Relaxed structures: LuHAt2

Hydrostatic pressure was applied to LuHAt2. The atoms and the lattice relaxed at each pressure.

LuHAt2 (P63/mmc), relaxed in r2SCAN+D3(BJ)-ATM (our DFT code):
{"group": "P6_3/mmc", "cell": {"a": 3.987, "c": 16.017}, "sites": [["At", "4f", "1/3", "2/3", 0.6146], ["H", "2c", "1/3", "2/3", 0.25], ["Lu", "2b", 0, 0, 0.25]]}

LuHAt2 (P63/mmc), at 1 GPa, relaxed in HSE06+D3 (VASP):
{"group": "P6_3/mmc", "cell": {"a": 3.957, "c": 15.638}, "sites": [["At", "4f", "1/3", "2/3", 0.6119], ["H", "2c", "1/3", "2/3", 0.25], ["Lu", "2b", 0, 0, 0.25]]}

LuHAt2 (P63/mmc), at 1 GPa, relaxed in rVV10 (our DFT code):
{"group": "P6_3/mmc", "cell": {"a": 3.991, "c": 15.601}, "sites": [["At", "4f", "1/3", "2/3", 0.6089], ["H", "2c", "1/3", "2/3", 0.25], ["Lu", "2b", 0, 0, 0.25]]}

LuHAt2 (P63/mmc), at 1 GPa, relaxed in r2SCAN+D3(BJ) (our DFT code):
{"group": "P6_3/mmc", "cell": {"a": 3.953, "c": 15.575}, "sites": [["At", "4f", "1/3", "2/3", 0.6112], ["H", "2c", "1/3", "2/3", 0.25], ["Lu", "2b", 0, 0, 0.25]]}

LuHAt2 (P63/mmc), at 2 GPa, relaxed in HSE06+D3 (VASP):
{"group": "P6_3/mmc", "cell": {"a": 3.931, "c": 15.333}, "sites": [["At", "4f", "1/3", "2/3", 0.6095], ["H", "2c", "1/3", "2/3", 0.25], ["Lu", "2b", 0, 0, 0.25]]}

LuHAt2 (P63/mmc), at 2 GPa, relaxed in rVV10 (our DFT code):
{"group": "P6_3/mmc", "cell": {"a": 3.964, "c": 15.404}, "sites": [["At", "4f", "1/3", "2/3", 0.6074], ["H", "2c", "1/3", "2/3", 0.25], ["Lu", "2b", 0, 0, 0.25]]}

LuHAt2 (P63/mmc), at 2 GPa, relaxed in r2SCAN+D3(BJ) (our DFT code):
{"group": "P6_3/mmc", "cell": {"a": 3.927, "c": 15.344}, "sites": [["At", "4f", "1/3", "2/3", 0.6094], ["H", "2c", "1/3", "2/3", 0.25], ["Lu", "2b", 0, 0, 0.25]]}

LuHAt2 (P63/mmc), at 4 GPa, relaxed in HSE06+D3 (VASP):
{"group": "P6_3/mmc", "cell": {"a": 3.884, "c": 14.949}, "sites": [["At", "4f", "1/3", "2/3", 0.6066], ["H", "2c", "1/3", "2/3", 0.25], ["Lu", "2b", 0, 0, 0.25]]}

LuHAt2 (P63/mmc), at 4 GPa, relaxed in rVV10 (our DFT code):
{"group": "P6_3/mmc", "cell": {"a": 3.918, "c": 15.119}, "sites": [["At", "4f", "1/3", "2/3", 0.6054], ["H", "2c", "1/3", "2/3", 0.25], ["Lu", "2b", 0, 0, 0.25]]}

LuHAt2 (P63/mmc), at 4 GPa, relaxed in r2SCAN+D3(BJ) (our DFT code):
{"group": "P6_3/mmc", "cell": {"a": 3.883, "c": 15.023}, "sites": [["At", "4f", "1/3", "2/3", 0.6071], ["H", "2c", "1/3", "2/3", 0.25], ["Lu", "2b", 0, 0, 0.25]]}

LuHAt2 (P63/mmc), at 4 GPa, relaxed in r2SCAN+D3(BJ)-ATM (our DFT code):
{"group": "P6_3/mmc", "cell": {"a": 3.888, "c": 15.061}, "sites": [["At", "4f", "1/3", "2/3", 0.6073], ["H", "2c", "1/3", "2/3", 0.25], ["Lu", "2b", 0, 0, 0.25]]}
